Relaxed structures from a DFT study of an O vacancy near the interface of amorphous HfO2 on amorphous In2O3

They can include metastable forms and reference structures, such as a clean host or a free molecule. Learned potentials proposed many of the starting structures, and made any amorphous part.

A periodic cell (Hf80In104O315), relaxed in HSE06:
499
Lattice="11 11 0 -11 11 0 0 0 26.2338" pbc="T T T"
O -0.193 9.499 0.003
O -0.118 20.416 0.038
Hf 5.463 5.605 0.347
O -1.498 7.171 0.318
Hf -3.3 8.097 0.261
O -5.231 9.446 0.313
O 0.065 15.494 0.349
O -1.34 17.956 0.262
Hf -3.031 18.887 0.272
O -0.066 4.493 0.381
Hf -5.399 5.452 0.374
O 0.997 11.87 0.542
O 3.909 17.402 0.54
O 3.783 6.561 0.578
In -1.198 11.249 0.631
In 9.787 11.152 0.622
O 7.668 11.54 0.588
O -10.004 11.811 0.583
In 1.834 16.64 0.555
In 1.713 5.662 0.666
O -3.28 11.837 0.739
O 2.663 3.654 0.993
O 2.745 14.642 1.007
O 2.481 9.635 1.129
O -8.272 9.703 1.112
In 0.684 2.856 1.414
In -6.805 8.277 1.369
In 4.225 8.48 1.364
In 5.624 11.109 1.387
In -5.283 11.346 1.409
In 0.766 13.888 1.431
O -4.497 7.08 1.629
O 6.563 7.125 1.587
O 3.734 12.228 1.6
O -7.231 12.289 1.618
O 8.715 9.19 1.725
O -2.387 9.33 1.705
O -1.21 1.884 1.917
In -0.31 8.362 1.925
O -1.111 12.962 1.927
In -3.059 13.866 2.027
O 1.598 18.196 2.048
In -0.147 19.325 1.972
O 1.375 7.175 2.146
In 7.876 13.908 2.076
O 5.656 15.521 2.144
O -5.471 15.669 2.101
In -8.9 11.17 2.465
In 2.06 11.154 2.467
O 6.129 12.857 2.51
O -4.891 13.053 2.608
In 4.238 14.006 2.687
In -6.803 14.104 2.684
O 0.953 4.686 2.856
O -2.688 4.785 2.928
O -2.692 15.749 2.907
O 1.004 15.727 2.889
O 0.165 10.19 3.115
O 0.268 21.117 3.097
O 1.28 1.934 3.291
O 4.166 7.638 3.346
O -5.345 10.256 3.283
O 1.337 12.946 3.3
In -4.408 5.925 3.449
O -6.782 7.598 3.366
In -3.516 9.245 3.393
In 7.487 9.242 3.363
In -4.399 16.917 3.41
O 5.656 10.22 3.5
In -0.835 5.366 3.62
In -0.837 16.297 3.618
In 2.388 6.497 3.801
O -0.998 7.47 3.765
In 2.386 17.441 3.797
O -0.843 18.394 3.767
In -0.794 1.487 3.967
In -0.739 12.452 3.954
O -2.766 13.073 4.115
O 8.185 13.147 4.128
O 3.507 15.503 4.144
O 3.465 4.535 4.152
O 7.271 7.562 4.431
O -3.84 7.6 4.488
O -8.311 10.599 4.526
O 2.662 10.601 4.538
In 1.558 3.614 4.627
In -4.661 12.009 4.575
In 6.368 11.994 4.584
O 4.406 13.038 4.646
O -6.636 13.059 4.645
In 1.593 14.606 4.644
O -0.579 3.449 4.816
O -0.553 14.426 4.806
In -6.77 9.088 4.853
In 4.234 9.106 4.857
O 8.023 10.53 4.896
O -3.091 10.502 4.966
In 0.787 9.615 5.069
In 0.821 20.624 5.075
O 2.232 8.079 5.316
O 2.248 19.057 5.284
O -4.574 5.032 5.42
O -4.582 16.03 5.386
O 1.276 5.607 5.533
In -2.708 3.619 5.627
In -2.044 7.538 5.648
In -2.693 14.577 5.593
O 1.313 16.583 5.562
In -1.981 18.509 5.629
O -0.297 0.493 5.697
O -1.777 5.513 5.67
O -0.305 11.489 5.719
O -1.77 16.475 5.66
In -6.216 14.773 5.8
In 4.798 14.758 5.812
In -7.785 11.917 6.136
O -5.913 10.739 6.183
In 3.212 11.905 6.154
O -4.316 13.415 6.247
O 5.087 10.772 6.273
O 6.692 13.411 6.271
O 1.823 2.564 6.407
O 1.825 13.546 6.416
O -0.646 8.914 6.48
O -0.617 19.909 6.47
O -6.365 7.97 6.635
O 4.648 7.975 6.623
In 8.999 10.538 6.687
In -2.009 10.559 6.695
In -0.223 4.962 6.979
In 2.618 6.762 6.988
In -0.218 15.939 6.983
In 2.621 17.756 6.985
In 6.034 6.384 7.114
O 7.624 7.864 7.147
O 4.184 5.267 7.198
In -4.987 6.381 7.153
O -3.405 7.883 7.184
O 4.179 16.255 7.207
In 0.338 1.6 7.522
O -1.352 3.147 7.461
In 0.339 12.592 7.542
O -6.791 13.399 7.457
O 4.205 13.399 7.464
O -1.353 14.13 7.459
O -9.108 10.931 7.614
O 1.886 10.929 7.646
In -5.291 9.374 7.887
In 5.688 9.378 7.908
In -5.011 12.398 7.89
In 5.977 12.376 7.893
O 1.568 5.038 8.121
O -3.603 10.787 8.085
O 7.406 10.769 8.084
O 1.562 16.025 8.136
O -0.931 6.43 8.303
O -0.928 17.429 8.281
O -0.876 11.122 8.414
O 10.132 11.123 8.397
In 2.964 3.639 8.549
O 1.668 18.703 8.547
O -3.721 5.162 8.606
O 1.668 7.707 8.558
In 0.396 9.317 8.599
In 2.967 14.637 8.559
O -3.72 16.161 8.595
In 0.399 20.315 8.591
O -6.297 10.99 9.016
In -2.72 7.183 9.074
O -5.054 7.689 9.101
O 5.967 7.69 9.091
O 4.692 10.986 9.059
In -2.719 18.184 9.056
O 1.512 2.189 9.359
In -2.28 3.525 9.367
O 1.507 13.193 9.373
In -2.286 14.523 9.366
In -8.329 11.38 9.608
In 2.661 11.383 9.641
O -4.389 13.392 9.618
O 6.607 13.383 9.621
In 0.683 6.081 9.691
O -1.418 8.872 9.687
In 0.675 17.085 9.684
O -1.418 19.872 9.674
O -0.541 4.383 10.035
In -2.381 10.809 10.005
In 8.62 10.812 9.995
O -0.555 15.392 10.037
O 4.054 4.245 10.153
O 4.055 15.242 10.162
In -4.956 15.493 10.165
In 6.045 15.477 10.176
O -9.601 9.982 10.425
O 1.383 9.985 10.45
O -1.677 1.82 10.627
O -1.68 12.82 10.634
O -4.321 10.017 10.831
O 6.678 10.02 10.841
In -5.408 11.822 10.878
In 5.584 11.829 10.894
In 0.369 2.893 11.102
In 0.365 13.907 11.105
O -3.06 7.316 11.161
In -5.316 8.011 11.157
In 5.69 8.014 11.15
O -3.058 18.31 11.151
O -3.169 4.259 11.314
O -7.416 7.441 11.265
O 3.588 7.445 11.26
O -7.38 12.161 11.335
O -3.178 15.261 11.315
O 0.478 7.161 11.432
O 3.612 12.171 11.362
O 0.471 18.163 11.423
O 1.688 4.738 11.55
O 1.683 15.74 11.555
O -5.252 5.909 11.71
O 5.745 5.914 11.707
In -1.294 8.273 11.798
In -1.299 19.276 11.788
In 3.668 5.43 11.949
In 2.008 8.599 11.862
In 2.005 19.602 11.853
O 9.049 10.286 12.049
In 3.668 16.428 11.951
O -1.957 10.28 12.064
In -2.716 13.589 12.437
In 8.292 13.587 12.437
O -4.244 12.175 12.501
O 6.762 12.179 12.507
O 0.973 1.599 12.735
In -3.323 5.885 12.713
O 0.961 12.603 12.729
In -3.331 16.888 12.714
O -0.755 3.684 12.881
In 0.235 5.513 12.931
O -0.761 14.691 12.886
In 0.225 16.519 12.925
In -7.948 13.238 13.044
In 3.042 13.253 13.071
O -6.557 14.715 13.109
O 4.453 14.715 13.109
O -5.171 8.688 13.177
O 5.83 8.686 13.173
In -3.795 10.25 13.222
In 7.206 10.249 13.211
O 0.201 9.059 13.285
In -0.49 11.009 13.304
In 10.485 10.988 13.343
O 0.206 20.053 13.272
O -1.486 6.792 13.374
O -1.494 17.799 13.374
O -7.889 9.101 13.537
O 3.11 9.094 13.547
O -1.719 12.567 14.01
O 9.285 12.569 14.014
O 1.608 3.94 14.238
O 3.982 6.098 14.157
O -3.806 14.46 14.173
O 7.205 14.457 14.175
O 1.616 14.916 14.233
O 3.985 17.097 14.153
Hf 0.135 2.665 14.599
O -4.249 5.997 14.556
O -7.345 12.021 14.604
O 3.652 12.018 14.614
Hf 0.123 13.661 14.604
O -4.264 16.997 14.559
O 0.788 6.445 14.72
Hf -6.492 8.105 14.701
Hf 4.517 8.107 14.703
O -2.269 9.271 14.685
O 8.753 9.305 14.658
O 0.783 17.432 14.721
In -8.75 10.443 14.822
In 2.253 10.435 14.842
Hf -5.593 15.323 14.794
Hf 5.419 15.322 14.791
O 0.519 0.559 15.129
Hf -0.553 8.033 15.111
O -4.097 11.35 15.148
O 6.907 11.347 15.148
O 0.515 11.55 15.119
Hf -0.559 19.027 15.107
Hf 2.436 5.516 15.515
Hf 2.439 16.506 15.506
Hf -3.061 13.206 15.613
Hf 7.951 13.201 15.616
O -1.31 3.628 15.658
O 1.2 8.835 15.724
O -1.32 14.629 15.661
O 1.19 19.849 15.706
O -4.851 8.395 15.832
O 6.178 8.409 15.813
O 3.606 3.877 15.936
O 3.613 14.871 15.925
O -7.147 9.764 16.071
O 3.875 9.76 16.071
Hf -6.07 11.628 16.196
Hf 4.943 11.621 16.194
O -1.754 6.531 16.26
O 3.337 7.203 16.319
O -5.097 13.601 16.264
O 5.914 13.599 16.263
O -1.779 17.521 16.256
O 3.322 18.2 16.308
Hf -3.839 6.834 16.423
Hf -3.851 17.83 16.434
Hf -2.907 10.076 16.48
Hf 8.09 10.061 16.475
O 0.907 2.46 16.604
O -1.854 11.832 16.585
O 9.155 11.814 16.591
O 0.899 13.446 16.599
O -5.277 5.356 16.682
O -5.286 16.353 16.691
O -0.946 9.38 16.904
O -0.975 20.31 16.89
Hf -1.598 4.74 17.287
Hf -1.615 15.739 17.287
Hf 0.103 0.789 17.401
O 1.751 5.072 17.37
Hf 2.266 8.523 17.391
Hf 0.096 11.761 17.388
O 1.753 16.058 17.357
Hf 2.263 19.537 17.368
O -2.954 3.234 17.469
O -4.75 10.708 17.47
O 6.265 10.706 17.474
O -2.97 14.238 17.472
Hf 2.58 3.142 17.646
O -7.335 12.168 17.629
O 3.675 12.172 17.624
Hf 2.584 14.126 17.631
O -3.164 8.37 17.744
O 7.809 8.362 17.756
O -9.494 10.421 17.882
O 1.538 10.422 17.863
Hf -4.763 14.993 18
Hf 6.248 14.989 17.987
O 0.667 18.482 18.122
O -3.346 5.615 18.233
O 0.658 7.495 18.151
O -3.361 16.618 18.255
O 4.408 14.451 18.548
O -6.594 14.437 18.569
O -0.383 4.442 18.785
Hf -1.096 8.613 18.809
O -2.523 10.367 18.817
O 8.497 10.352 18.823
O -0.388 15.456 18.778
Hf -1.084 19.601 18.814
O 1.51 1.683 18.949
O 1.505 12.673 18.939
O -0.906 12.533 19.035
O -0.903 1.535 19.053
Hf -4.43 9.662 19.112
Hf 6.583 9.653 19.116
O -7.825 9.041 19.18
O 3.175 9.05 19.201
Hf 1.223 16.82 19.347
Hf 1.204 5.825 19.374
O -5.149 7.825 19.372
O 5.822 7.834 19.404
Hf -8.073 11.15 19.371
Hf 2.931 11.155 19.362
O 2.138 3.897 19.638
O 3.129 6.296 19.588
O 2.136 14.889 19.619
O 3.153 17.273 19.57
O -1.942 7.176 19.909
O -6.034 10.695 19.921
O 4.984 10.717 19.896
O -1.985 18.213 19.932
Hf 0.249 2.917 20.137
Hf 0.241 13.92 20.109
O 6.149 15.448 20.073
O -4.876 15.467 20.096
Hf -3.847 6.378 20.221
Hf -3.879 17.399 20.243
O -0.49 20.879 20.25
O -0.509 9.87 20.256
Hf 8.97 11.549 20.441
Hf -2.055 11.572 20.425
Hf -6.96 7.672 20.497
Hf 4.003 7.686 20.536
Hf -6.903 14.641 20.539
Hf 4.105 14.659 20.514
O -3.794 12.775 20.608
O 7.234 12.769 20.607
O 0.488 18.401 20.624
O 0.508 7.402 20.678
O -7.323 12.676 20.792
O 3.676 12.693 20.769
O -3.812 10.212 21.054
O 7.202 10.197 21.066
O 0.287 4.888 21.181
O -9.067 10.732 21.213
O 1.923 10.726 21.201
O 0.292 15.894 21.174
O -2.564 5.104 21.298
O -1.402 13.449 21.327
O -2.578 16.122 21.289
O -1.389 2.426 21.358
O -5.511 6.644 21.5
O 5.456 6.68 21.547
Hf -5.362 11.741 21.546
Hf 5.658 11.77 21.501
Hf 0.858 20.069 21.719
Hf 0.839 9.075 21.759
Hf -3.572 14.478 21.831
Hf -1.091 17.497 21.826
Hf -1.096 6.51 21.854
Hf 7.458 14.464 21.857
O 1.119 2.45 21.989
O 3.214 4.697 21.988
O -3.19 7.555 22.015
O 1.104 13.462 21.962
O 3.214 15.699 21.971
O 2.791 19.06 22.027
O 2.78 8.059 22.097
O 5.387 13.829 22.13
O -3.222 18.581 22.056
O -5.621 13.823 22.154
O -1.688 11.086 22.367
O 9.329 11.064 22.396
O -0.973 19.48 22.635
O -0.993 8.49 22.667
O 4.232 10.91 22.671
O -6.74 10.917 22.75
Hf -8.508 12.053 22.819
Hf 2.447 12.072 22.779
Hf -2.963 9.528 22.893
Hf 8.05 9.514 22.922
Hf 1.329 4.431 23.009
Hf 1.343 15.42 22.997
O -4.541 4.765 23.192
O 0.658 6.429 23.203
O -4.562 15.785 23.178
O 0.705 17.452 23.173
Hf -0.758 1.736 23.293
Hf -0.789 12.755 23.265
Hf -4.522 6.789 23.39
Hf 6.449 6.799 23.42
O -4.223 11.284 23.521
O 6.751 11.306 23.467
O -2.799 13.739 23.494
O 8.217 13.732 23.535
O -4.868 8.815 23.626
Hf -6.57 15.386 23.648
Hf 4.442 15.379 23.625
O 6.169 8.838 23.781
O -10.161 11.563 23.828
O 0.794 11.558 23.764
O -7.977 13.797 23.827
O 3.001 13.808 23.8
O 1.16 20.009 23.82
O -1.767 6.208 23.93
O 1.132 8.985 23.871
O -1.693 17.203 23.891
O 4.559 17.421 23.95
O -0.226 3.602 23.981
O -0.222 14.608 23.966
Hf 2.647 18.291 23.991
O 4.558 6.43 24.064
Hf 2.589 7.29 24.078
Hf 4.935 10.355 24.42
O 2.507 5.203 24.485
O 2.523 16.2 24.483
Hf -5.976 10.287 24.555
Hf -0.452 18.794 24.645
Hf -0.563 7.822 24.726
O -2.476 8.931 24.799
O 8.618 8.864 24.826
O 3.09 11.453 24.825
O -7.494 8.909 24.93
O -7.852 11.434 24.894
O 3.508 8.947 24.963
O -1.647 12.069 24.995
O 9.379 12.076 25.02
Hf -3.557 12.738 25.104
Hf 7.422 12.664 25.122
In -1.618 4.607 25.273
In -1.539 15.663 25.307
O -4.124 6.516 25.42
O -4.081 17.482 25.416
Hf -9.242 10.112 25.543
Hf 1.697 10.148 25.548
O 4.996 14.858 25.513
O 1.216 7.27 25.634
O 5.446 12.05 25.559
O -5.508 12.116 25.598
O -6.025 14.919 25.552
O 1.32 18.302 25.588
In 3.558 13.227 25.882
In -7.439 13.253 25.894
O -3.156 3.464 26.201
O -3.058 14.505 26.164
